Relaxed structures from a DFT study of interstitial H in amorphous Ga-Zn oxide (Ga:Zn = 5:1)

They can include metastable forms and reference structures, such as a clean host or a free molecule. Learned potentials proposed many of the starting structures, and made any amorphous part.

A periodic cell (Ga60HO102Zn12, charge -1), relaxed in r2SCAN:
175
Lattice="12.7669 0 0 0 12.7669 0 0 0 12.7669" pbc="T T T"
O 5.473 11.546 0.032
O 10.934 3.975 0.146
O 12.213 12.149 0.074
O 0.796 5.184 0.214
Ga 3.764 6.997 0.216
O 7.571 0.537 0.325
O 0.546 2.21 0.344
O 11.97 9.202 0.314
Ga 5.891 9.811 0.359
Ga 11.803 1.093 0.57
Ga 1.239 9.012 0.63
Ga 1.273 11.774 0.647
Ga 7.176 2.31 0.666
O 2.689 0.254 0.754
Zn 10.937 10.861 0.816
O 10.539 6.54 0.915
O 5.923 3.925 1.044
O 4.682 8.55 0.981
O 2.84 3.078 1.221
O 7.558 9.811 1.196
O 8.083 5.958 1.329
Zn 4.435 12.524 1.327
Zn 8.259 11.826 1.391
O 3.048 5.992 1.601
Ga 1.751 1.594 1.699
Ga 11.449 7.994 1.735
Ga 4.516 3.017 1.895
Ga 11.205 3.643 1.944
O 0.54 7.66 1.86
O 1.644 10.325 1.942
Ga 1.108 5.892 1.954
O 0.588 0.128 2.163
O 5.219 1.359 2.18
O 11.078 1.812 2.176
O 10.104 9.339 2.212
Ga 6.685 5.223 2.267
O 7.897 2.225 2.435
O 12.739 4.333 2.622
Ga 9.61 6.14 2.6
O 10.086 11.972 2.592
Ga 8.144 8.886 2.699
O 5.362 6.411 2.76
Ga 4.898 8.188 2.788
O 4.421 11.29 2.944
O 9.824 4.341 2.954
O 7.196 12.12 3.067
Ga 6.708 1.093 3.288
Ga 3.692 5.584 3.338
O 11.199 6.981 3.326
Ga 2.808 10.47 3.347
O 6.312 9.111 3.44
O 4.323 3.838 3.549
Ga 10.445 0.748 3.602
O 1.57 2.062 3.61
O 8.451 7.248 3.572
O 1.774 5.531 3.71
O 3.387 8.714 3.724
Ga 10.22 10.516 3.782
Ga 6.024 10.904 3.772
Ga 0.917 0.312 3.932
O 7.008 4.314 3.853
Ga 8.614 3.307 3.956
Ga 0.772 3.697 4.208
O 8.638 9.667 4.425
O 11.996 0.395 4.649
O 11.685 9.761 4.635
O 1.972 11.708 4.564
O 9.22 1.623 4.689
Ga 11.777 7.907 4.762
O 6.253 1.755 4.953
Ga 5.519 3.546 4.966
O 3.846 6.226 5.083
O 11.981 3.103 5.237
Ga 8.648 7.982 5.373
O 10.011 11.593 5.416
O 6.544 11.098 5.537
O 9.094 4.129 5.65
Ga 1.929 6.063 5.566
Zn 3.776 8.304 5.621
O 0.402 7.265 5.704
O 1.629 4.241 5.821
O 10.364 7.486 5.94
O 3.796 10.309 5.956
Ga 8.382 10.991 6.123
Ga 12.174 1.419 6.229
O 4.152 2.545 6.252
O 7.409 7.058 6.323
Ga 11.672 10.943 6.257
Ga 10.698 3.77 6.373
Ga 2.207 11.12 6.374
O 6.041 4.443 6.489
O 0.677 10.117 6.516
Zn 7.856 5.205 6.626
Ga 5.556 1.44 6.734
Zn 8.63 1.382 6.704
Zn 5.03 6.044 6.699
O 1.182 1.609 6.794
Ga 5.27 10.909 6.841
Ga 2.464 2.95 6.872
O 2.489 7.208 6.942
O 8.376 9.327 7.047
O 5.01 8.023 7.067
Ga 1.084 8.43 7.239
O 12.201 12.521 7.217
O 10.629 2.033 7.301
O 8.189 12.323 7.433
O 5.053 12.62 7.491
O 11.161 5.039 7.631
Ga 10.945 6.846 7.551
Ga 6.741 8.349 7.633
O 7.009 2.06 7.654
O 10.873 10.281 7.801
O 2.499 12.262 7.752
Ga 0.92 0.214 8.335
O 12.407 7.761 8.27
O 6.066 10.116 8.293
O 2.342 9.151 8.443
O 2.462 3.783 8.502
Zn 6.524 3.708 8.573
O 8.094 4.855 8.556
O 4.563 5.965 8.588
Ga 3.515 7.594 8.628
Ga 9.52 9.308 8.666
O 9.718 7.424 8.797
H 12.082 8.371 8.97
Ga 7.526 11.887 9.105
Ga 3.934 12.469 9.061
Ga 11.041 1.51 9.153
O 7.102 7.568 9.249
O 0.11 1.567 9.33
Ga 11.603 11.104 9.351
Zn 10.912 4.496 9.465
O 0.607 11.44 9.517
Ga 3.477 4.903 9.616
O 3.456 1.306 9.654
Zn 1.101 3.195 9.703
Ga 8.44 6.259 9.657
O 8.48 10.397 9.714
O 2.371 6.434 9.836
O 10.601 12.599 9.822
O 10.046 2.818 9.923
O 4.502 8.367 10.043
Ga 5.163 10.1 10.034
O 5.814 11.959 10.035
O 5.237 3.833 10.12
O 11.076 9.508 10.115
O 3.499 10.966 10.062
Ga 1.798 10.077 10.195
O 7.943 0.322 10.499
O 12.528 4.275 10.511
Ga 5.956 7.414 10.748
Ga 1.325 7.655 10.742
Ga 4.257 2.377 10.836
O 9.879 5.412 10.995
O 2.765 3.586 11.14
O 7.439 6.207 11.316
O 12.312 7.013 11.293
O 6.401 9.266 11.42
Ga 9.507 12.758 11.384
Ga 11.178 8.425 11.553
Zn 8.395 9.748 11.577
Ga 6.371 0.094 11.675
Ga 9.71 3.163 11.719
Zn 6.28 4.607 11.748
O 4.938 6.223 11.845
O 9.386 8.126 11.861
O 5.43 1.678 12.05
Ga 11.962 5.292 11.954
O 7.949 3.402 12.172
O 1.585 10.434 12.157
O 10.3 1.409 12.255
O 2.218 7.759 12.433
Ga 8.995 6.383 12.463
O 9.37 11.262 12.46
Ga 1.678 3.644 12.617

A periodic cell (Ga60HO102Zn12, charge -1), relaxed in HSE06:
175
Lattice="12.7669 0 0 0 12.7669 0 0 0 12.7669" pbc="T T T"
O 5.484 11.548 0.038
O 10.942 3.988 0.142
O 12.215 12.158 0.099
O 0.811 5.167 0.227
Ga 3.77 7.012 0.225
O 7.571 0.544 0.318
O 11.965 9.195 0.313
O 0.553 2.208 0.352
Ga 5.899 9.814 0.358
Ga 11.804 1.103 0.564
Ga 1.234 9.016 0.628
Ga 7.189 2.314 0.664
Ga 1.273 11.774 0.657
O 2.686 0.25 0.767
Zn 10.936 10.86 0.817
O 10.525 6.552 0.925
O 5.927 3.923 1.044
O 4.694 8.557 0.987
O 2.849 3.065 1.228
O 7.564 9.812 1.192
O 8.082 5.949 1.326
Zn 4.437 12.523 1.331
Zn 8.255 11.835 1.392
O 3.053 6.006 1.606
Ga 1.751 1.587 1.708
Ga 11.445 7.997 1.736
Ga 4.525 3.017 1.895
Ga 11.208 3.652 1.942
O 0.533 7.657 1.85
O 1.65 10.321 1.943
Ga 1.114 5.898 1.957
O 0.599 0.124 2.176
O 5.223 1.364 2.176
O 11.079 1.821 2.167
O 10.112 9.352 2.222
Ga 6.685 5.223 2.266
O 7.893 2.228 2.432
O 12.734 4.339 2.631
Ga 9.607 6.145 2.596
O 10.082 11.978 2.611
Ga 8.155 8.901 2.698
O 5.365 6.415 2.758
Ga 4.91 8.192 2.79
O 9.825 4.347 2.947
O 4.42 11.3 2.959
O 7.186 12.128 3.066
Ga 6.707 1.1 3.283
Ga 3.694 5.587 3.335
O 11.192 6.996 3.328
Ga 2.811 10.475 3.347
O 6.32 9.126 3.424
O 4.337 3.848 3.541
Ga 10.45 0.761 3.594
O 1.565 2.06 3.612
O 8.456 7.261 3.559
O 1.778 5.525 3.702
O 3.408 8.73 3.724
O 7.012 4.308 3.844
Ga 10.22 10.524 3.796
Ga 6.025 10.91 3.773
Ga 0.917 0.311 3.94
Ga 8.62 3.312 3.951
Ga 0.768 3.694 4.208
O 8.642 9.664 4.428
O 11.993 0.414 4.644
O 11.678 9.761 4.65
O 1.968 11.704 4.567
O 9.221 1.63 4.679
Ga 11.775 7.91 4.765
O 6.235 1.751 4.944
Ga 5.523 3.542 4.959
O 3.833 6.236 5.071
O 11.986 3.11 5.253
Ga 8.653 7.981 5.363
O 10.008 11.579 5.435
O 6.545 11.092 5.536
O 9.099 4.128 5.647
Ga 1.926 6.067 5.555
Zn 3.772 8.312 5.628
O 0.407 7.269 5.694
O 1.632 4.245 5.811
O 10.365 7.487 5.94
O 3.793 10.313 5.971
Ga 8.378 10.986 6.136
Ga 12.173 1.421 6.229
O 4.144 2.547 6.25
O 7.427 7.062 6.321
Ga 11.667 10.931 6.273
Ga 10.695 3.767 6.378
Ga 2.202 11.116 6.375
O 6.032 4.45 6.47
O 0.677 10.11 6.517
Zn 7.848 5.2 6.62
Ga 5.538 1.436 6.725
Zn 8.621 1.377 6.709
Zn 5.015 6.047 6.684
O 1.178 1.609 6.789
Ga 5.273 10.909 6.84
Ga 2.455 2.95 6.863
O 2.488 7.21 6.93
O 5.023 8.021 7.056
O 8.376 9.327 7.053
Ga 1.085 8.424 7.241
O 12.203 12.518 7.202
O 10.63 2.029 7.304
O 8.173 12.318 7.439
Ga 10.935 6.845 7.55
O 5.035 12.618 7.484
O 6.989 2.062 7.636
O 11.144 5.04 7.632
Ga 6.745 8.341 7.632
O 10.871 10.286 7.82
O 2.485 12.257 7.752
Ga 0.906 0.199 8.33
O 12.398 7.761 8.258
O 6.063 10.113 8.287
O 2.34 9.135 8.442
O 2.457 3.767 8.5
Zn 6.516 3.707 8.567
O 8.076 4.859 8.553
O 4.54 5.96 8.565
Ga 3.511 7.59 8.628
Ga 9.519 9.302 8.666
O 9.711 7.42 8.794
H 12.081 8.363 8.962
Ga 7.526 11.874 9.113
Ga 3.923 12.462 9.055
Ga 11.041 1.503 9.154
O 7.101 7.564 9.249
O 0.106 1.554 9.32
Ga 11.596 11.093 9.374
Zn 10.921 4.5 9.472
O 0.598 11.43 9.515
Ga 3.467 4.897 9.593
O 3.464 1.294 9.661
Zn 1.109 3.168 9.716
Ga 8.434 6.254 9.656
O 8.482 10.388 9.715
O 2.378 6.427 9.845
O 10.606 12.599 9.834
O 10.061 2.817 9.926
O 4.515 8.363 10.029
Ga 5.164 10.096 10.022
O 3.501 10.958 10.049
O 5.818 11.948 10.035
O 5.219 3.841 10.118
O 11.077 9.493 10.12
Ga 1.795 10.073 10.198
O 7.941 0.31 10.501
O 12.537 4.269 10.508
Ga 1.335 7.653 10.746
Ga 4.255 2.376 10.83
Ga 5.963 7.425 10.754
O 9.864 5.41 10.987
O 2.753 3.564 11.141
O 7.44 6.211 11.315
O 12.321 7 11.306
Ga 9.502 0.001 11.39
O 6.398 9.268 11.421
Ga 11.184 8.409 11.555
Zn 8.405 9.745 11.58
Ga 6.368 0.096 11.672
Ga 9.715 3.176 11.715
Zn 6.276 4.617 11.751
O 4.951 6.248 11.861
O 9.393 8.119 11.862
O 5.434 1.681 12.031
Ga 11.996 5.277 11.954
O 10.305 1.419 12.25
O 7.957 3.403 12.174
O 1.575 10.441 12.164
O 2.223 7.766 12.442
Ga 8.996 6.381 12.461
O 9.373 11.272 12.461
Ga 1.696 3.632 12.631

A periodic cell (Ga60HO102Zn12, charge -1), relaxed in r2SCAN:
175
Lattice="12.7669 0 0 0 12.7669 0 0 0 12.7669" pbc="T T T"
O 5.466 11.523 0.066
O 10.915 3.931 0.225
O 0.762 5.224 0.24
Ga 3.768 7.033 0.2
O 12.048 9.102 0.216
O 12.278 12.082 0.169
O 7.641 0.487 0.334
O 0.546 2.177 0.359
Ga 5.92 9.796 0.364
Ga 1.245 8.983 0.612
Ga 11.857 1.039 0.667
Ga 7.105 2.251 0.679
Ga 1.323 11.804 0.727
O 2.728 0.273 0.757
Zn 10.987 10.764 0.779
O 10.565 6.548 0.966
O 4.663 8.578 0.994
O 5.896 3.998 1.056
O 7.621 9.753 1.128
O 2.82 3.147 1.198
O 8.105 5.98 1.36
Zn 8.35 11.828 1.42
Zn 4.481 12.592 1.365
O 3.079 6.139 1.634
Ga 1.795 1.687 1.689
Ga 11.521 7.982 1.741
Ga 4.475 3.074 1.887
Ga 1.133 5.845 1.938
O 0.614 7.663 1.861
O 1.69 10.313 1.908
Ga 11.223 3.653 2.011
O 0.671 0.182 2.22
O 5.29 1.44 2.174
O 11.103 1.829 2.221
O 10.249 9.386 2.192
Ga 6.697 5.231 2.284
O 7.909 2.288 2.41
Ga 9.655 6.178 2.644
O 10.09 12 2.597
O 12.732 4.374 2.681
Ga 8.163 8.917 2.686
Ga 4.885 8.216 2.811
O 5.396 6.449 2.887
O 9.868 4.391 3.049
O 4.381 11.382 3.012
O 7.188 12.147 3.029
Ga 6.792 1.138 3.311
Ga 3.702 5.639 3.37
O 11.261 7.061 3.392
O 6.32 9.174 3.371
Ga 2.786 10.511 3.376
Ga 10.416 0.772 3.604
O 4.365 3.908 3.571
O 8.516 7.313 3.589
O 1.597 2.133 3.664
O 1.816 5.526 3.694
Ga 6.018 10.953 3.744
O 3.434 8.799 3.809
Ga 10.308 10.564 3.784
O 7.08 4.354 3.883
Ga 0.907 0.415 4.005
Ga 8.674 3.315 4.018
Ga 0.751 3.732 4.263
O 8.675 9.752 4.34
O 11.959 0.529 4.642
O 9.091 1.544 4.62
O 11.889 9.942 4.594
O 1.892 11.698 4.616
Ga 11.925 8.063 4.757
Ga 5.594 3.569 4.939
O 6.225 1.77 4.958
O 3.749 6.333 5.169
O 11.942 3.23 5.282
Ga 8.766 8.118 5.366
O 10.048 11.577 5.45
Ga 1.899 6.17 5.526
O 6.54 11.112 5.508
O 0.618 7.471 5.632
Zn 3.754 8.384 5.746
O 9.153 3.901 5.815
O 1.593 4.372 5.888
O 10.517 7.994 5.987
Ga 8.388 11.077 6.125
O 3.743 10.32 6.168
Ga 12.043 1.518 6.253
O 4.17 2.651 6.303
O 7.622 7.071 6.34
Ga 11.71 10.944 6.283
Ga 10.918 4.337 6.381
Ga 2.143 11.19 6.42
O 6.173 4.453 6.462
Zn 7.984 5.2 6.554
Zn 5.062 5.945 6.624
Zn 8.675 1.536 6.721
O 1.13 1.69 6.705
Ga 5.577 1.526 6.757
Ga 2.441 2.996 6.842
O 0.753 10.049 6.833
Ga 5.295 10.996 6.831
O 8.381 9.398 7.013
O 5.094 7.848 7.073
O 12.359 12.489 7.084
O 2.521 7.549 7.24
O 10.521 1.76 7.344
Ga 10.744 6.635 7.269
O 8.128 12.359 7.44
O 5.077 12.69 7.489
Ga 0.936 8.404 7.621
Ga 6.806 8.353 7.574
O 7.028 2.118 7.681
O 10.967 10.29 7.848
O 2.504 12.378 7.761
O 12.404 7.135 8.14
O 11.652 4.255 8.156
O 6.036 10.066 8.224
Ga 0.913 0.358 8.276
H 0.046 6.279 8.341
O 2.298 3.656 8.536
O 4.543 5.607 8.512
Zn 6.582 3.742 8.616
O 8.262 4.884 8.627
Ga 3.719 7.262 8.646
Ga 9.604 9.317 8.639
O 9.733 7.436 8.702
Ga 3.988 12.522 9.043
Ga 10.948 1.442 9.131
Zn 0.448 3.507 9.096
Ga 7.562 11.862 9.112
Zn 10.088 4.321 9.243
O 7.025 7.544 9.217
O 0.002 1.594 9.262
Ga 11.644 11.107 9.407
Ga 8.452 6.432 9.644
O 1.314 8.807 9.555
O 0.604 11.632 9.585
Ga 3.419 4.622 9.652
O 8.422 10.302 9.671
O 3.56 1.265 9.833
O 2.437 6.249 9.795
O 3.508 10.864 9.788
Ga 5.198 10.037 9.946
O 10.573 12.54 9.863
O 4.477 8.293 9.966
O 5.816 11.887 10.039
O 9.943 2.631 10.094
O 5.408 3.748 10.187
O 10.979 9.617 10.225
Ga 1.795 10.444 10.329
O 7.948 0.247 10.533
Ga 1.346 7.32 10.724
Ga 5.989 7.421 10.798
O 0.163 4.034 10.901
Ga 4.364 2.366 10.981
O 10.042 5.373 11.075
O 12.358 6.943 11.172
O 3.045 3.681 11.29
O 7.512 6.19 11.29
O 6.366 9.242 11.397
Ga 9.52 12.714 11.427
Ga 11.209 8.347 11.456
Zn 8.473 9.708 11.554
Ga 6.416 0.017 11.712
Zn 6.333 4.595 11.788
O 9.418 8.032 11.781
Ga 9.723 3.009 11.888
Ga 11.893 5.204 11.894
O 5.006 6.277 11.891
O 5.534 1.624 12.165
O 1.633 10.452 12.15
O 7.969 3.379 12.257
Ga 1.436 3.629 12.261
O 2.25 7.835 12.268
O 10.327 1.288 12.385
Ga 9.046 6.313 12.489
O 9.409 11.197 12.469

A periodic cell (Ga60HO102Zn12, charge -1), relaxed in HSE06:
175
Lattice="12.7669 0 0 0 12.7669 0 0 0 12.7669" pbc="T T T"
O 5.497 11.532 0.075
O 11.019 3.897 0.237
Ga 3.787 7.072 0.217
O 12.045 9.12 0.245
O 12.284 12.102 0.204
O 7.705 0.474 0.282
O 0.587 2.163 0.338
O 0.825 5.212 0.253
Ga 5.937 9.801 0.364
Ga 11.869 1.075 0.611
Ga 7.17 2.238 0.641
Ga 1.24 8.995 0.636
O 2.731 0.26 0.741
Zn 10.981 10.787 0.794
Ga 1.323 11.804 0.751
O 5.912 4.015 1.044
O 10.576 6.539 0.979
O 4.675 8.606 1.015
O 2.837 3.125 1.133
O 7.627 9.757 1.135
O 8.107 6.002 1.337
Zn 8.336 11.814 1.425
Zn 4.471 12.577 1.365
O 3.101 6.173 1.641
Ga 1.812 1.667 1.68
Ga 4.49 3.083 1.837
Ga 11.512 7.981 1.753
Ga 1.152 5.861 1.938
O 0.603 7.662 1.86
O 1.703 10.307 1.925
Ga 11.24 3.641 2.023
O 0.723 0.167 2.245
O 5.23 1.436 2.192
O 11.124 1.813 2.198
O 10.235 9.377 2.208
Ga 6.702 5.254 2.261
O 7.883 2.251 2.394
Ga 9.655 6.17 2.635
O 10.083 11.978 2.607
O 12.731 4.38 2.696
Ga 8.179 8.913 2.685
Ga 4.895 8.226 2.825
O 5.405 6.46 2.902
O 9.858 4.377 3.011
O 4.38 11.372 3.021
O 7.159 12.154 3.014
Ga 6.736 1.136 3.287
Ga 3.712 5.653 3.375
O 11.251 7.065 3.4
O 6.336 9.178 3.365
Ga 2.791 10.507 3.397
O 4.365 3.918 3.518
Ga 10.432 0.763 3.574
O 1.6 2.13 3.649
O 8.519 7.304 3.581
O 1.831 5.525 3.663
Ga 6.018 10.946 3.741
O 7.094 4.338 3.823
O 3.455 8.805 3.833
Ga 10.302 10.55 3.801
Ga 0.922 0.413 4.022
Ga 8.678 3.306 3.994
Ga 0.725 3.698 4.254
O 8.674 9.731 4.354
O 11.962 0.525 4.626
O 9.119 1.548 4.593
O 11.877 9.927 4.612
O 1.901 11.695 4.637
Ga 11.917 8.051 4.772
O 6.206 1.777 4.939
Ga 5.608 3.575 4.855
O 3.703 6.32 5.19
O 11.919 3.219 5.28
Ga 8.759 8.089 5.361
Ga 1.854 6.146 5.469
O 6.537 11.102 5.502
O 10.035 11.552 5.46
O 0.609 7.448 5.633
O 9.144 3.932 5.768
O 1.567 4.351 5.845
Zn 3.735 8.371 5.783
O 10.504 7.99 5.992
Ga 8.377 11.038 6.124
Ga 12.009 1.504 6.238
O 3.744 10.324 6.186
O 4.115 2.634 6.287
O 7.625 7.06 6.349
Ga 11.693 10.921 6.297
Ga 10.892 4.338 6.365
O 6.119 4.446 6.366
Ga 2.147 11.187 6.436
Zn 7.907 5.161 6.526
Zn 8.678 1.461 6.662
Ga 5.541 1.573 6.746
O 1.096 1.655 6.67
Zn 4.953 5.847 6.689
Ga 2.394 2.966 6.806
O 0.745 10.057 6.845
Ga 5.294 11.024 6.824
O 8.359 9.377 7.023
O 5.069 7.771 7.098
O 12.317 12.477 7.075
O 10.494 1.745 7.33
Ga 10.748 6.639 7.272
O 2.515 7.626 7.281
O 8.117 12.32 7.435
Ga 6.769 8.335 7.548
O 5.06 12.714 7.47
O 7.052 2.092 7.618
Ga 0.936 8.442 7.683
O 2.475 12.382 7.787
O 10.95 10.284 7.867
O 11.636 4.271 8.135
O 12.393 7.173 8.152
O 5.989 10.04 8.2
Ga 0.86 0.335 8.26
H 0.046 6.334 8.377
O 2.187 3.633 8.488
O 8.305 4.871 8.609
O 4.434 5.564 8.576
Ga 9.585 9.304 8.634
Ga 3.715 7.277 8.656
O 9.712 7.424 8.713
Zn 6.861 3.523 8.827
Ga 3.985 12.555 9.034
Ga 10.889 1.423 9.118
Zn 0.363 3.469 9.102
Ga 7.572 11.851 9.115
O 12.711 1.568 9.241
O 6.963 7.535 9.198
Zn 10.131 4.371 9.278
Ga 11.601 11.111 9.434
Ga 3.189 4.66 9.605
Ga 8.379 6.44 9.573
O 1.281 8.862 9.6
O 0.562 11.643 9.595
O 8.407 10.283 9.668
O 3.717 1.35 9.783
O 2.33 6.304 9.764
O 3.497 10.917 9.822
Ga 5.178 10.046 9.932
O 10.524 12.538 9.876
O 4.454 8.305 9.984
O 5.829 11.868 10.029
O 9.921 2.652 10.069
O 10.966 9.607 10.236
O 5.69 3.706 10.287
Ga 1.78 10.496 10.353
O 7.928 0.268 10.508
Ga 1.328 7.382 10.76
Ga 5.984 7.448 10.809
Ga 4.501 2.445 10.947
O 0.258 4.051 10.911
O 10.106 5.299 11.14
O 3.122 3.721 11.234
O 12.363 6.955 11.224
O 7.563 6.222 11.262
O 6.36 9.253 11.394
Ga 11.216 8.362 11.485
Ga 9.471 12.753 11.461
Zn 8.496 9.708 11.552
Ga 6.412 0.015 11.702
Zn 6.406 4.647 11.847
O 9.442 8.041 11.82
Ga 9.786 3.079 11.87
Ga 11.966 5.189 11.923
O 5.053 6.33 11.938
O 5.569 1.625 12.199
O 1.615 10.463 12.169
O 10.352 1.328 12.339
O 8.05 3.414 12.31
Ga 1.524 3.623 12.282
O 2.258 7.859 12.291
Ga 9.082 6.315 12.476
O 9.416 11.206 12.462
